Relaxed crystal structures

Ba3Er2O6 (R-3c), relaxed in r2SCAN:
{"group": "R-3c", "cell": {"a": 10.55, "c": 12.016}, "sites": [["Ba", "18e", 0.3562, 0, 0.25], ["Er", "6a", 0, 0, 0.25], ["Er", "6b", 0, 0, 0], ["O", "36f", 0.1698, 0.0205, 0.1213]]}

Sr3Er2O6 (R-3c), relaxed in r2SCAN:
{"group": "R-3c", "cell": {"a": 10.031, "c": 11.825}, "sites": [["Sr", "18e", 0.3577, 0, 0.25], ["Er", "6a", 0, 0, 0.25], ["Er", "6b", 0, 0, 0], ["O", "36f", 0.1774, 0.0193, 0.1203]]}

ErAlO3 (Cmcm), relaxed in r2SCAN:
{"group": "Cmcm", "cell": {"a": 2.98, "b": 9.534, "c": 6.993}, "sites": [["Er", "4c", 0, 0.2571, 0.25], ["Al", "4a", 0, 0, 0], ["O", "4c", 0, 0.9307, 0.25], ["O", "8f", 0, 0.6318, 0.4463]]}

CaEr2O4 (Pnma), relaxed in r2SCAN:
{"group": "Pnma", "cell": {"a": 9.725, "b": 3.323, "c": 11.621}, "sites": [["Ca", "4c", 0.7547, 0.25, 0.6479], ["Er", "4c", 0.4251, 0.25, 0.1121], ["Er", "4c", 0.4186, 0.25, 0.6123], ["O", "4c", 0.2155, 0.25, 0.1838], ["O", "4c", 0.1339, 0.25, 0.4807], ["O", "4c", 0.5028, 0.25, 0.7872], ["O", "4c", 0.4238, 0.25, 0.4186]]}

Ba3Er2O6 (Cmce), relaxed in r2SCAN:
{"group": "Cmce", "cell": {"a": 6.13, "b": 21.399, "c": 6.147}, "sites": [["Ba", "4a", 0, 0, 0], ["Ba", "8f", 0, 0.1827, 0.9925], ["Er", "8f", 0, 0.1018, 0.5031], ["O", "8e", 0.25, 0.0887, 0.25], ["O", "8e", 0.25, 0.9214, 0.25], ["O", "8f", 0, 0.1987, 0.5404]]}

Ba3Er2O6 (C2/m), relaxed in r2SCAN:
{"group": "C2/m", "cell": {"a": 23.168, "b": 4.237, "c": 8.405, "beta": 100.86}, "sites": [["Ba", "2b", 0, 0.5, 0], ["Ba", "2d", 0, 0.5, 0.5], ["Ba", "4i", 0.6895, 0, 0.081], ["Ba", "4i", 0.6927, 0, 0.586], ["Er", "4i", 0.0953, 0, 0.2943], ["Er", "4i", 0.0979, 0, 0.8023], ["O", "4i", -0.0018, 0, 0.2849], ["O", "4i", 0.0886, 0, 0.0435], ["O", "4i", 0.5957, 0, 0.3514], ["O", "4i", 0.6019, 0, 0.7462], ["O", "4i", 0.1919, 0, 0.3822], ["O", "4i", 0.1985, 0, 0.8693]]}
